Relaxed structures from a DFT study of Te on S's site in free-standing monolayer GaS

They can include metastable forms and reference structures, such as a clean host or a free molecule. Learned potentials proposed many of the starting structures, and made any amorphous part.

A slab (Ga72S71Te, charge +2), relaxed in rev-vdW-DF2:
144
Lattice="21.6599 0 0 -10.83 18.7581 0 0 0 21" pbc="T T F"
S 7.22 2.067 7.917
S 10.819 2.074 7.902
S 9.026 5.2 7.901
S 12.627 5.207 7.9
S 16.241 5.21 7.919
S -3.614 8.328 7.904
S -0.016 8.327 7.95
S 7.22 8.335 7.912
S 10.823 8.327 7.892
S 14.435 8.326 7.903
S -5.413 11.453 7.928
S -1.807 11.455 7.91
S 1.795 11.462 7.913
S 5.407 11.463 7.894
S 9.014 11.455 7.899
S 12.626 11.451 7.934
S -7.223 14.589 7.947
S -3.611 14.586 7.922
S -0.01 14.579 7.906
S 3.601 14.577 7.92
S 7.214 14.578 7.92
S 10.821 14.584 7.937
S -5.424 17.713 7.928
S -1.816 17.706 7.907
S 1.79 17.703 7.943
S -0.014 2.072 8.009
S 3.589 2.07 7.989
S 14.432 2.083 7.958
S 18.062 2.088 7.988
S -1.818 5.189 7.961
S 1.785 5.184 8.023
S 5.416 5.198 7.979
S 3.602 8.341 7.964
S -9.042 17.721 7.964
S 5.418 17.708 7.98
S 9.036 17.717 7.982
Ga 10.802 -0.002 9.005
Ga 5.43 3.091 9.018
Ga 9.024 3.121 9
Ga 12.602 3.136 8.999
Ga 16.237 3.145 9.018
Ga 14.427 6.247 9
Ga -0.04 6.256 9.045
Ga 3.609 6.256 9.015
Ga 7.252 6.259 9
Ga 10.828 6.25 8.994
Ga 18.032 6.261 9.02
Ga -1.833 9.383 9.015
Ga 1.78 9.397 9.014
Ga 5.433 9.398 9
Ga 9.034 9.375 8.995
Ga 12.626 9.351 8.993
Ga 16.24 9.358 8.998
Ga -3.603 12.501 9.004
Ga -0.011 12.503 9.008
Ga 3.606 12.491 9.007
Ga 7.212 12.486 9.001
Ga 10.809 12.489 9
Ga 14.44 12.49 8.995
Ga -5.404 15.632 9.014
Ga -1.803 15.627 9.008
Ga 1.789 15.605 9.008
Ga 5.407 15.596 9.014
Ga 9.011 15.61 9.02
Ga 12.625 15.625 9.019
Ga -7.219 18.728 9.048
Ga -3.609 18.741 9.016
Ga 3.589 18.749 9.011
Ga 7.228 18.756 9.044
Ga -1.805 3.133 9.103
Ga 1.79 3.091 9.098
Ga -10.827 18.748 9.102
Ga 5.466 3.094 11.483
Ga 9.035 3.122 11.461
Ga 12.592 3.138 11.462
Ga 16.203 3.147 11.482
Ga -0.041 6.268 11.507
Ga 3.628 6.285 11.488
Ga 7.259 6.263 11.465
Ga 10.828 6.252 11.455
Ga 14.42 6.251 11.463
Ga 18.013 6.29 11.478
Ga 12.625 9.35 11.456
Ga -1.836 9.391 11.477
Ga 1.783 9.404 11.48
Ga 5.439 9.406 11.463
Ga 9.036 9.374 11.456
Ga 16.234 9.366 11.46
Ga -3.602 12.501 11.467
Ga -0.011 12.505 11.47
Ga 3.606 12.491 11.468
Ga 7.209 12.478 11.462
Ga 10.809 12.481 11.464
Ga 14.444 12.481 11.463
Ga -5.398 15.626 11.478
Ga -1.801 15.626 11.47
Ga 1.787 15.604 11.47
Ga 5.402 15.59 11.479
Ga 8.996 15.58 11.481
Ga 12.641 15.595 11.48
Ga -7.208 18.721 11.506
Ga -3.601 18.74 11.478
Ga 3.582 18.748 11.48
Ga -0.027 18.756 11.468
Ga 7.217 18.75 11.507
Ga 1.849 3.124 11.568
Ga 19.799 3.167 11.568
Ga 10.835 18.684 11.568
S 14.398 2.085 12.528
S 5.437 5.209 12.509
S 1.824 5.26 12.542
S 7.227 8.34 12.548
S 3.62 8.37 12.526
S 12.627 11.443 12.522
S -5.415 11.451 12.536
S -7.207 14.558 12.538
S 10.822 14.56 12.55
S 1.782 17.7 12.538
S 5.393 17.693 12.532
S 3.68 2.066 12.577
S 7.255 2.069 12.571
S 10.82 2.077 12.564
S 17.971 2.083 12.577
S 9.035 5.203 12.558
S 12.62 5.211 12.558
S 16.22 5.223 12.567
S -1.862 5.274 12.605
S 10.823 8.327 12.558
S 14.429 8.331 12.553
S -3.634 8.357 12.581
S -0.016 8.357 12.562
S 9.014 11.446 12.56
S -1.809 11.465 12.57
S 1.797 11.472 12.569
S 5.41 11.462 12.575
S 7.199 14.547 12.568
S -3.603 14.579 12.559
S -0.01 14.579 12.572
S 3.594 14.571 12.562
S -8.992 17.641 12.603
S 8.987 17.642 12.584
S -5.397 17.697 12.585
S -1.806 17.702 12.575
Te -0.014 2.073 13.108

A slab (Ga72S71Te, charge +1, net moment 1 μB), relaxed in rev-vdW-DF2:
144
Lattice="21.6599 0 0 -10.83 18.7581 0 0 0 21" pbc="T T F"
S 7.224 2.077 7.929
S 10.829 2.081 7.912
S 14.438 2.087 7.932
S 9.03 5.208 7.916
S 12.636 5.211 7.912
S 16.243 5.213 7.925
S -3.612 8.337 7.925
S 7.223 8.339 7.917
S 10.832 8.336 7.906
S 14.44 8.336 7.912
S -5.412 11.464 7.913
S -1.806 11.465 7.927
S 1.802 11.468 7.927
S 5.411 11.466 7.908
S 9.025 11.46 7.914
S 12.638 11.46 7.917
S -7.214 14.59 7.929
S -3.61 14.591 7.925
S -0.002 14.59 7.921
S 3.605 14.588 7.928
S 7.216 14.586 7.948
S -5.419 17.717 7.939
S -1.807 17.714 7.924
S 1.801 17.714 7.93
S -0.004 2.085 8.025
S 3.598 2.081 7.984
S 18.061 2.096 7.983
S -1.811 5.197 7.977
S 1.798 5.193 8.011
S 5.419 5.207 7.962
S -0.006 8.332 7.961
S 3.609 8.344 7.952
S 10.835 14.588 7.953
S -9.03 17.725 7.978
S 5.417 17.721 7.967
S 9.038 17.728 8.006
Ga 10.823 0.002 9.016
Ga 14.422 0.008 9.024
Ga 5.432 3.111 9.028
Ga 9.034 3.125 9.009
Ga 12.624 3.133 9.009
Ga 16.229 3.141 9.029
Ga 3.619 6.262 9.027
Ga 7.244 6.261 9.011
Ga 10.836 6.256 9.005
Ga 14.434 6.257 9.01
Ga 18.032 6.263 9.029
Ga -1.823 9.389 9.024
Ga 1.799 9.395 9.025
Ga 5.432 9.393 9.011
Ga 9.036 9.375 9.006
Ga 12.636 9.372 9.004
Ga 16.238 9.383 9.009
Ga -7.214 12.498 9.009
Ga -3.614 12.508 9.015
Ga -0.005 12.512 9.019
Ga 3.612 12.503 9.017
Ga 7.218 12.485 9.011
Ga 10.834 12.485 9.011
Ga -9.008 15.623 9.028
Ga -5.408 15.629 9.024
Ga -1.805 15.631 9.018
Ga 1.796 15.63 9.019
Ga 5.402 15.623 9.025
Ga 9.024 15.616 9.028
Ga -3.605 18.75 9.024
Ga 0.016 0.001 9.107
Ga 18.044 0.012 9.054
Ga 1.808 3.11 9.106
Ga 19.849 3.133 9.108
Ga -0.02 6.256 9.054
Ga -7.208 18.746 9.057
Ga 10.823 0.002 11.476
Ga 14.414 0.006 11.486
Ga 18.033 0.006 11.515
Ga 5.466 3.114 11.489
Ga 9.044 3.126 11.47
Ga 12.614 3.134 11.47
Ga 16.195 3.143 11.487
Ga -0.02 6.269 11.515
Ga 3.639 6.291 11.492
Ga 7.251 6.265 11.473
Ga 10.837 6.258 11.465
Ga 14.427 6.261 11.472
Ga 18.013 6.291 11.487
Ga -1.825 9.397 11.486
Ga 1.802 9.402 11.487
Ga 5.438 9.4 11.471
Ga 9.038 9.374 11.466
Ga 12.634 9.371 11.465
Ga 16.232 9.391 11.469
Ga -7.211 12.489 11.47
Ga -3.614 12.508 11.476
Ga -0.005 12.514 11.479
Ga 3.611 12.503 11.477
Ga 7.215 12.476 11.471
Ga 10.834 12.477 11.473
Ga -8.993 15.592 11.488
Ga -5.402 15.623 11.486
Ga -1.803 15.63 11.479
Ga 1.794 15.628 11.479
Ga 5.397 15.617 11.487
Ga 9.009 15.585 11.491
Ga -7.196 18.739 11.514
Ga -3.597 18.748 11.486
Ga 1.87 3.144 11.571
Ga 19.788 3.169 11.572
Ga 10.848 18.688 11.571
S 5.439 5.218 12.543
S 3.69 2.078 12.599
S 7.258 2.079 12.575
S 10.83 2.084 12.573
S 14.404 2.089 12.572
S 17.968 2.092 12.599
S 9.038 5.211 12.561
S 12.628 5.214 12.564
S 16.223 5.225 12.578
S -1.854 5.279 12.605
S 1.838 5.271 12.571
S 7.231 8.344 12.562
S 10.833 8.336 12.564
S 14.434 8.341 12.564
S -3.632 8.366 12.578
S -0.006 8.362 12.569
S 3.628 8.372 12.555
S -5.414 11.463 12.571
S -1.808 11.474 12.573
S 1.803 11.477 12.574
S 5.414 11.465 12.58
S 9.025 11.452 12.564
S 12.64 11.452 12.56
S -7.198 14.559 12.575
S -3.602 14.585 12.575
S -0.003 14.59 12.577
S 3.597 14.583 12.573
S 7.201 14.556 12.559
S 10.836 14.564 12.552
S -8.981 17.646 12.605
S -5.392 17.702 12.591
S -1.798 17.71 12.576
S 1.792 17.711 12.57
S 5.392 17.707 12.563
S 8.99 17.654 12.575
Te -0.005 2.085 13.094

A slab (Ga128S127Te, charge +1, net moment 1 μB), relaxed in r2SCAN+rVV10:
256
Lattice="28.617 0 0 -14.3085 24.783 0 0 0 21" pbc="T T F"
S 10.73 2.062 7.945
S 14.307 2.063 7.937
S 17.887 2.063 7.946
S 12.518 5.16 7.934
S 16.098 5.16 7.938
S 10.729 8.259 7.933
S 14.307 8.259 7.933
S 17.888 8.259 7.94
S -5.363 11.358 7.946
S 5.364 11.362 7.949
S 8.941 11.36 7.934
S 12.518 11.36 7.93
S 16.097 11.36 7.934
S 19.677 11.359 7.939
S -7.153 14.458 7.938
S -3.576 14.455 7.948
S 3.576 14.456 7.947
S 7.152 14.458 7.937
S 10.73 14.458 7.934
S 14.309 14.46 7.934
S 17.887 14.46 7.936
S -8.942 17.558 7.946
S 1.79 17.554 7.949
S 5.366 17.556 7.947
S 8.94 17.555 7.95
S 16.099 17.558 7.949
S 1.79 23.75 7.947
S -1.791 23.75 7.949
S 3.565 2.064 8.039
S 7.153 2.06 7.975
S 21.465 2.066 7.974
S 25.051 2.074 8.036
S -1.791 5.15 8.033
S 5.365 5.158 8
S 8.942 5.159 7.951
S 19.678 5.161 7.951
S 23.254 5.162 7.976
S -3.576 8.258 7.972
S -0.004 8.25 8.005
S 3.574 8.262 7.994
S 7.154 8.26 7.956
S 21.467 8.258 7.951
S -1.788 11.354 7.962
S 1.786 11.356 7.967
S 0 14.454 7.951
S -5.367 17.557 7.95
S -1.788 17.554 7.953
S 12.521 17.556 7.955
S -10.729 20.656 7.973
S -7.159 20.657 7.964
S -3.58 20.654 7.956
S 0.001 20.653 7.952
S 3.579 20.653 7.951
S 7.155 20.656 7.968
S 10.731 20.654 7.993
S 14.313 20.656 7.994
S -12.526 23.759 8.034
S -8.951 23.754 7.993
S -5.372 23.751 7.964
S 5.37 23.752 7.964
S 8.951 23.759 8.009
S -0.003 2.066 8.106
S 1.782 5.148 8.055
S 12.531 23.762 8.053
Ga 10.732 0.001 9.026
Ga 14.309 0.002 9.017
Ga 17.881 0.002 9.026
Ga 8.953 3.097 9.03
Ga 12.522 3.097 9.013
Ga 16.094 3.096 9.012
Ga 19.664 3.1 9.03
Ga 7.172 6.201 9.035
Ga 10.737 6.197 9.013
Ga 14.307 6.193 9.004
Ga 17.883 6.194 9.012
Ga 21.457 6.199 9.033
Ga -5.371 9.3 9.03
Ga 5.379 9.307 9.031
Ga 8.951 9.299 9.014
Ga 12.518 9.295 9.002
Ga 16.095 9.294 9.001
Ga 19.675 9.295 9.012
Ga -7.153 12.394 9.012
Ga -3.58 12.392 9.026
Ga -0.004 12.395 9.034
Ga 3.579 12.397 9.028
Ga 7.159 12.396 9.014
Ga 10.731 12.392 9.006
Ga 14.306 12.393 9.002
Ga 17.887 12.394 9.004
Ga -8.941 15.489 9.013
Ga -5.367 15.488 9.017
Ga -1.789 15.486 9.022
Ga 1.789 15.488 9.022
Ga 5.367 15.489 9.018
Ga 8.941 15.483 9.014
Ga 12.519 15.481 9.014
Ga 16.098 15.486 9.013
Ga -10.727 18.58 9.03
Ga -7.156 18.586 9.026
Ga -3.579 18.587 9.021
Ga 0.002 18.586 9.02
Ga 3.578 18.587 9.023
Ga 7.151 18.581 9.028
Ga 10.728 18.569 9.031
Ga 14.313 18.572 9.035
Ga -5.367 21.685 9.033
Ga -1.788 21.687 9.021
Ga 1.79 21.687 9.022
Ga 5.36 21.686 9.034
Ga 21.45 0.007 9.053
Ga 25.035 0.008 9.095
Ga 5.381 3.089 9.066
Ga 23.235 3.108 9.065
Ga -0.013 6.198 9.095
Ga 3.587 6.203 9.065
Ga 25.024 6.206 9.065
Ga -1.801 9.3 9.053
Ga 1.783 9.304 9.054
Ga -12.507 21.674 9.066
Ga -8.94 21.682 9.054
Ga 8.934 21.681 9.053
Ga 12.522 21.671 9.065
Ga -10.724 24.775 9.097
Ga -7.151 24.779 9.054
Ga 1.8 3.093 9.151
Ga 26.813 3.108 9.151
Ga -14.298 24.772 9.151
Ga 16.089 3.098 11.45
Ga 14.307 6.196 11.443
Ga 17.877 6.198 11.45
Ga 12.521 9.296 11.44
Ga 16.093 9.295 11.44
Ga 19.668 9.299 11.45
Ga -7.158 12.398 11.45
Ga 10.733 12.391 11.444
Ga 14.306 12.39 11.44
Ga 17.884 12.392 11.443
Ga 10.739 0.001 11.464
Ga 14.309 0.002 11.455
Ga 17.874 0.002 11.464
Ga 21.437 0.004 11.492
Ga 25.021 0 11.533
Ga 5.422 3.092 11.502
Ga 8.972 3.098 11.468
Ga 12.527 3.099 11.45
Ga 19.646 3.102 11.467
Ga 23.196 3.111 11.501
Ga -0.013 6.214 11.533
Ga 3.609 6.236 11.505
Ga 7.184 6.207 11.473
Ga 10.744 6.201 11.451
Ga 21.445 6.206 11.471
Ga 25.002 6.239 11.5
Ga -1.805 9.313 11.492
Ga 1.788 9.317 11.493
Ga 5.39 9.322 11.47
Ga 8.959 9.303 11.451
Ga 23.235 9.315 11.467
Ga -3.583 12.399 11.464
Ga -0.005 12.403 11.472
Ga 3.582 12.403 11.465
Ga 7.164 12.4 11.452
Ga -8.94 15.483 11.45
Ga -5.367 15.488 11.455
Ga -1.789 15.489 11.46
Ga 1.789 15.491 11.46
Ga 5.367 15.489 11.456
Ga 8.941 15.477 11.452
Ga 12.519 15.473 11.451
Ga 16.098 15.478 11.451
Ga -10.719 18.563 11.468
Ga -7.152 18.58 11.464
Ga -3.576 18.585 11.46
Ga 0.002 18.586 11.459
Ga 3.576 18.586 11.46
Ga 7.147 18.576 11.466
Ga 10.72 18.552 11.469
Ga 14.313 18.558 11.473
Ga -12.49 21.638 11.502
Ga 12.504 21.635 11.504
Ga -8.931 21.671 11.492
Ga -5.36 21.681 11.471
Ga -1.786 21.686 11.46
Ga 1.788 21.685 11.46
Ga 5.353 21.682 11.472
Ga 8.925 21.671 11.493
Ga -10.709 24.766 11.532
Ga -7.137 24.776 11.492
Ga 1.868 3.131 11.591
Ga 26.746 3.147 11.59
Ga 14.32 24.695 11.591
S 10.753 2.065 12.539
S 14.308 2.066 12.528
S 17.864 2.067 12.538
S 5.397 5.176 12.547
S 8.966 5.167 12.539
S 12.527 5.165 12.523
S 16.09 5.165 12.519
S 19.655 5.17 12.536
S 3.601 8.304 12.548
S 7.173 8.276 12.534
S 10.741 8.265 12.524
S 14.308 8.263 12.51
S 17.877 8.265 12.514
S 21.447 8.274 12.536
S -5.378 11.376 12.538
S 1.791 11.382 12.549
S 5.378 11.38 12.538
S 8.95 11.364 12.525
S 12.522 11.358 12.514
S 16.095 11.358 12.509
S 19.669 11.363 12.518
S 10.731 14.449 12.525
S 14.309 14.447 12.524
S -7.156 14.456 12.527
S -3.58 14.463 12.533
S 0 14.466 12.539
S 3.579 14.464 12.536
S 7.155 14.456 12.531
S 17.887 14.45 12.521
S -8.933 17.536 12.539
S -5.362 17.549 12.53
S 5.36 17.549 12.537
S 8.931 17.533 12.538
S 12.517 17.532 12.536
S 16.104 17.533 12.54
S -1.787 17.555 12.528
S 1.788 17.555 12.533
S -7.139 20.638 12.55
S -3.569 20.648 12.533
S 3.568 20.647 12.54
S 7.136 20.638 12.548
S 10.708 20.61 12.549
S 0 20.651 12.529
S -1.782 23.749 12.532
S 1.781 23.749 12.534
S 3.665 2.061 12.603
S 7.204 2.062 12.565
S 21.415 2.069 12.565
S 24.951 2.07 12.604
S -1.838 5.239 12.607
S 1.827 5.233 12.586
S 23.222 5.181 12.568
S -3.604 8.301 12.567
S -0.005 8.293 12.568
S -1.795 11.379 12.552
S -10.705 20.61 12.567
S 14.313 20.619 12.554
S -12.473 23.674 12.607
S -8.913 23.732 12.581
S -5.346 23.743 12.55
S 5.344 23.745 12.551
S 8.914 23.738 12.564
S 12.48 23.68 12.588
Te -0.005 2.066 13.07

A slab (Ga72S71Te), relaxed in rev-vdW-DF2:
144
Lattice="21.6599 0 0 -10.83 18.7581 0 0 0 21" pbc="T T F"
S 7.219 2.082 7.941
S 10.83 2.082 7.932
S 14.441 2.082 7.941
S 5.413 5.209 7.945
S 9.024 5.21 7.931
S 12.636 5.21 7.931
S 16.247 5.209 7.945
S -3.607 8.337 7.941
S 3.607 8.337 7.941
S 7.219 8.337 7.931
S 10.83 8.337 7.926
S 14.441 8.337 7.931
S -5.413 11.465 7.932
S -1.804 11.461 7.943
S 1.804 11.461 7.944
S 5.413 11.465 7.932
S 9.025 11.465 7.931
S 12.635 11.464 7.931
S -7.219 14.592 7.941
S -3.611 14.592 7.944
S 0 14.59 7.94
S 3.611 14.592 7.944
S 7.219 14.592 7.941
S 10.83 14.592 7.945
S -1.808 17.716 7.944
S 1.808 17.716 7.944
S 3.599 2.088 7.994
S 18.061 2.088 7.993
S -1.803 5.199 7.993
S 1.803 5.199 7.994
S 0 8.328 7.961
S -9.034 17.724 7.994
S -5.423 17.72 7.961
S 5.423 17.72 7.961
S 9.034 17.723 7.994
S 0 2.084 8.065
Ga 7.221 0.002 9.04
Ga 10.83 0.001 9.031
Ga 14.439 0.002 9.041
Ga 5.426 3.131 9.047
Ga 9.027 3.127 9.025
Ga 12.632 3.127 9.025
Ga 16.234 3.13 9.046
Ga 3.62 6.261 9.047
Ga 7.222 6.254 9.027
Ga 10.83 6.254 9.02
Ga 14.438 6.254 9.027
Ga 18.041 6.26 9.047
Ga -5.416 9.381 9.025
Ga -1.807 9.379 9.041
Ga 1.807 9.379 9.041
Ga 5.416 9.381 9.025
Ga 9.026 9.379 9.02
Ga 12.634 9.379 9.02
Ga -7.219 12.503 9.025
Ga -3.611 12.505 9.031
Ga 0 12.506 9.034
Ga 3.611 12.505 9.031
Ga 7.219 12.503 9.025
Ga 10.83 12.503 9.027
Ga -5.416 15.63 9.04
Ga -1.804 15.631 9.034
Ga 1.804 15.631 9.034
Ga 5.416 15.63 9.041
Ga 9.023 15.62 9.046
Ga 12.637 15.62 9.046
Ga 3.611 -0.001 9.073
Ga 18.049 0 9.073
Ga 1.818 3.134 9.124
Ga 19.842 3.134 9.124
Ga 0 6.254 9.073
Ga 10.83 18.743 9.125
Ga 7.229 0 11.501
Ga 10.83 0 11.491
Ga 14.431 0 11.501
Ga 5.46 3.132 11.504
Ga 9.037 3.128 11.484
Ga 12.622 3.128 11.484
Ga 16.199 3.132 11.503
Ga 0 6.267 11.531
Ga 3.638 6.289 11.503
Ga 7.229 6.258 11.487
Ga 10.83 6.256 11.479
Ga 14.431 6.258 11.487
Ga 18.022 6.289 11.504
Ga -5.423 9.389 11.484
Ga -1.81 9.387 11.501
Ga 1.81 9.386 11.501
Ga 5.422 9.389 11.484
Ga 9.028 9.378 11.479
Ga 12.632 9.377 11.479
Ga -7.215 12.494 11.484
Ga -3.61 12.505 11.491
Ga 0 12.508 11.493
Ga 3.61 12.505 11.491
Ga 7.215 12.494 11.484
Ga 10.83 12.495 11.487
Ga -5.411 15.624 11.501
Ga -1.802 15.63 11.493
Ga 1.802 15.63 11.493
Ga 5.411 15.624 11.501
Ga 9.008 15.589 11.503
Ga 12.653 15.589 11.503
Ga -7.207 18.751 11.531
Ga 7.208 18.751 11.53
Ga 1.885 3.173 11.586
Ga 19.773 3.173 11.585
Ga 10.83 18.665 11.586
S 3.693 2.084 12.623
S 7.254 2.084 12.595
S 10.83 2.084 12.583
S 14.406 2.084 12.595
S 17.967 2.084 12.623
S 5.434 5.221 12.591
S 9.032 5.213 12.575
S 12.628 5.213 12.575
S 16.227 5.221 12.591
S -1.846 5.282 12.623
S 1.846 5.282 12.622
S 7.225 8.342 12.575
S 10.83 8.337 12.573
S 14.434 8.342 12.576
S -3.627 8.366 12.594
S 0 8.359 12.601
S 3.627 8.366 12.595
S -5.415 11.463 12.583
S -1.805 11.471 12.587
S 1.805 11.471 12.587
S 5.415 11.463 12.583
S 9.024 11.456 12.575
S 12.636 11.456 12.575
S -7.203 14.56 12.595
S -3.604 14.586 12.586
S 0 14.59 12.587
S 3.604 14.585 12.587
S 7.203 14.56 12.595
S 10.83 14.568 12.591
S -8.983 17.644 12.623
S 8.983 17.644 12.623
S -5.396 17.705 12.601
S -1.798 17.712 12.587
S 1.798 17.712 12.587
S 5.396 17.705 12.601
Te 0 2.084 13.074

A slab (Ga128S127Te), relaxed in r2SCAN+rVV10:
256
Lattice="28.617 0 0 -14.3085 24.783 0 0 0 21" pbc="T T F"
S 14.309 2.063 7.948
S 12.519 5.162 7.946
S 16.098 5.162 7.946
S 10.73 8.26 7.946
S 14.309 8.26 7.941
S 17.887 8.26 7.944
S 8.941 11.359 7.946
S 12.519 11.359 7.941
S 16.098 11.359 7.941
S 19.676 11.359 7.946
S -7.153 14.458 7.948
S 7.153 14.458 7.948
S 10.731 14.458 7.946
S 14.309 14.459 7.946
S 17.886 14.458 7.946
S 3.565 2.069 8.038
S 7.151 2.064 7.978
S 10.73 2.064 7.956
S 17.887 2.063 7.954
S 21.466 2.064 7.978
S 25.052 2.069 8.038
S -1.786 5.151 8.038
S 1.786 5.151 8.039
S 5.361 5.161 7.984
S 8.94 5.161 7.959
S 19.677 5.161 7.959
S 23.256 5.161 7.985
S 0 8.248 8
S -3.574 8.259 7.978
S 3.574 8.259 7.977
S 7.151 8.259 7.959
S 21.466 8.259 7.959
S -5.363 11.359 7.954
S -1.787 11.352 7.97
S 1.787 11.352 7.97
S 5.363 11.359 7.954
S -3.576 14.455 7.955
S 0 14.454 7.958
S 3.576 14.455 7.955
S -8.942 17.557 7.956
S -5.366 17.557 7.955
S -1.789 17.555 7.954
S 1.789 17.555 7.954
S 5.366 17.557 7.955
S 8.942 17.557 7.956
S 12.52 17.558 7.959
S 16.097 17.558 7.959
S -10.732 20.656 7.978
S -7.159 20.657 7.97
S -3.58 20.654 7.958
S 0 20.653 7.954
S 3.58 20.654 7.958
S 7.159 20.657 7.97
S 10.732 20.656 7.978
S 14.309 20.657 7.984
S -1.791 23.75 7.955
S 1.791 23.75 7.955
S -12.529 23.759 8.039
S -8.954 23.757 8
S -5.372 23.752 7.97
S 5.372 23.752 7.97
S 8.954 23.757 8
S 12.529 23.759 8.038
S 0 2.065 8.116
Ga 10.732 0 9.033
Ga 14.309 0 9.026
Ga 17.885 0.001 9.034
Ga 8.947 3.098 9.037
Ga 12.521 3.098 9.023
Ga 16.095 3.098 9.023
Ga 19.669 3.098 9.037
Ga 7.158 6.198 9.041
Ga 10.733 6.196 9.025
Ga 14.309 6.196 9.017
Ga 17.884 6.197 9.022
Ga 21.46 6.198 9.041
Ga -5.368 9.298 9.037
Ga 5.368 9.298 9.037
Ga 8.944 9.295 9.022
Ga 12.52 9.294 9.015
Ga 16.097 9.294 9.015
Ga 19.673 9.295 9.022
Ga -7.155 12.393 9.023
Ga -3.578 12.392 9.034
Ga 0 12.392 9.04
Ga 3.578 12.392 9.034
Ga 7.155 12.393 9.023
Ga 10.732 12.391 9.017
Ga 14.309 12.391 9.015
Ga 17.885 12.391 9.017
Ga -8.942 15.488 9.023
Ga -5.366 15.489 9.026
Ga -1.788 15.49 9.029
Ga 1.788 15.49 9.029
Ga 5.366 15.489 9.026
Ga 8.942 15.488 9.023
Ga 12.52 15.488 9.025
Ga 16.097 15.488 9.025
Ga -10.729 18.583 9.037
Ga -7.154 18.587 9.033
Ga -3.577 18.587 9.029
Ga 0 18.587 9.028
Ga 3.577 18.587 9.029
Ga 7.154 18.587 9.033
Ga 10.729 18.583 9.037
Ga 14.308 18.583 9.041
Ga -5.365 21.685 9.04
Ga -1.789 21.685 9.029
Ga 1.789 21.685 9.029
Ga 5.365 21.685 9.04
Ga 3.578 0 9.101
Ga 7.155 0.002 9.058
Ga 21.462 0.002 9.058
Ga 25.039 0 9.1
Ga 5.377 3.102 9.071
Ga 23.24 3.102 9.07
Ga 0 6.196 9.101
Ga 3.587 6.204 9.07
Ga 25.031 6.204 9.071
Ga -1.791 9.294 9.058
Ga 1.791 9.293 9.058
Ga -8.944 21.684 9.058
Ga 8.944 21.683 9.058
Ga 12.518 21.673 9.07
Ga 16.099 21.673 9.07
Ga 1.804 3.106 9.155
Ga 26.814 3.107 9.154
Ga 14.308 24.766 9.155
Ga 7.168 -0.001 11.496
Ga 10.739 0 11.471
Ga 14.309 0 11.463
Ga 17.878 0 11.472
Ga 21.449 -0.001 11.496
Ga 5.416 3.105 11.505
Ga 8.965 3.1 11.475
Ga 12.527 3.1 11.46
Ga 16.09 3.1 11.46
Ga 19.651 3.1 11.475
Ga 23.201 3.104 11.505
Ga 0 6.213 11.536
Ga 3.609 6.236 11.505
Ga 7.169 6.204 11.479
Ga 10.739 6.199 11.462
Ga 14.309 6.198 11.455
Ga 17.878 6.2 11.459
Ga 21.448 6.204 11.479
Ga 25.009 6.236 11.505
Ga -5.379 9.312 11.475
Ga -1.795 9.306 11.496
Ga 1.795 9.306 11.496
Ga 5.378 9.312 11.475
Ga 8.95 9.298 11.459
Ga 12.522 9.295 11.453
Ga 16.095 9.295 11.453
Ga 19.667 9.298 11.459
Ga -7.159 12.396 11.46
Ga -3.581 12.398 11.472
Ga 0 12.399 11.477
Ga 3.581 12.398 11.472
Ga 7.159 12.396 11.46
Ga 10.734 12.39 11.455
Ga 14.309 12.389 11.453
Ga 17.883 12.39 11.455
Ga -8.941 15.483 11.46
Ga -5.366 15.489 11.463
Ga -1.788 15.492 11.467
Ga 1.788 15.492 11.467
Ga 5.366 15.489 11.463
Ga 8.941 15.483 11.46
Ga 12.519 15.481 11.462
Ga 16.098 15.481 11.462
Ga -10.722 18.567 11.475
Ga -7.15 18.581 11.471
Ga -3.575 18.586 11.467
Ga 0 18.587 11.465
Ga 3.575 18.586 11.467
Ga 7.15 18.581 11.471
Ga 10.722 18.567 11.475
Ga 14.308 18.571 11.479
Ga 12.5 21.638 11.505
Ga 16.117 21.638 11.505
Ga -8.935 21.674 11.496
Ga -5.359 21.681 11.477
Ga -1.786 21.684 11.467
Ga 1.786 21.684 11.467
Ga 5.359 21.681 11.477
Ga 8.935 21.674 11.496
Ga -10.716 24.775 11.536
Ga 10.717 24.774 11.536
Ga 1.872 3.146 11.594
Ga 26.744 3.147 11.593
Ga 14.308 24.686 11.594
S 10.75 2.066 12.545
S 14.309 2.066 12.537
S 17.867 2.065 12.546
S 8.96 5.168 12.545
S 12.526 5.166 12.533
S 16.091 5.166 12.533
S 19.657 5.168 12.545
S 7.167 8.273 12.545
S 10.738 8.265 12.534
S 14.309 8.263 12.528
S 17.879 8.265 12.532
S 21.45 8.273 12.545
S -5.375 11.375 12.546
S 5.375 11.375 12.546
S 8.948 11.363 12.533
S 12.522 11.358 12.528
S 16.095 11.358 12.528
S 19.669 11.363 12.533
S 14.309 14.449 12.534
S -7.154 14.457 12.537
S -3.578 14.463 12.542
S 0 14.465 12.546
S 3.578 14.463 12.542
S 7.154 14.457 12.537
S 10.731 14.451 12.533
S 17.886 14.451 12.533
S -8.934 17.538 12.545
S 8.934 17.538 12.545
S 12.516 17.538 12.545
S 16.101 17.538 12.545
S -5.361 17.551 12.542
S -1.787 17.556 12.541
S 1.787 17.556 12.541
S 5.361 17.551 12.542
S -3.57 20.648 12.545
S 3.57 20.648 12.545
S 0 20.651 12.541
S -1.783 23.748 12.542
S 1.783 23.748 12.542
S 3.665 2.065 12.61
S 7.199 2.065 12.572
S 21.418 2.065 12.572
S 24.952 2.065 12.61
S -1.832 5.239 12.611
S 1.833 5.24 12.61
S 5.391 5.178 12.571
S 23.226 5.178 12.571
S -3.6 8.3 12.571
S 0 8.291 12.581
S 3.6 8.3 12.572
S -1.792 11.376 12.556
S 1.792 11.376 12.556
S -10.709 20.614 12.572
S -7.141 20.641 12.555
S 7.141 20.641 12.556
S 10.709 20.614 12.572
S 14.309 20.623 12.571
S -12.476 23.674 12.61
S -8.917 23.735 12.581
S -5.349 23.745 12.556
S 5.349 23.744 12.556
S 8.917 23.736 12.581
S 12.476 23.674 12.61
Te 0 2.066 13.059
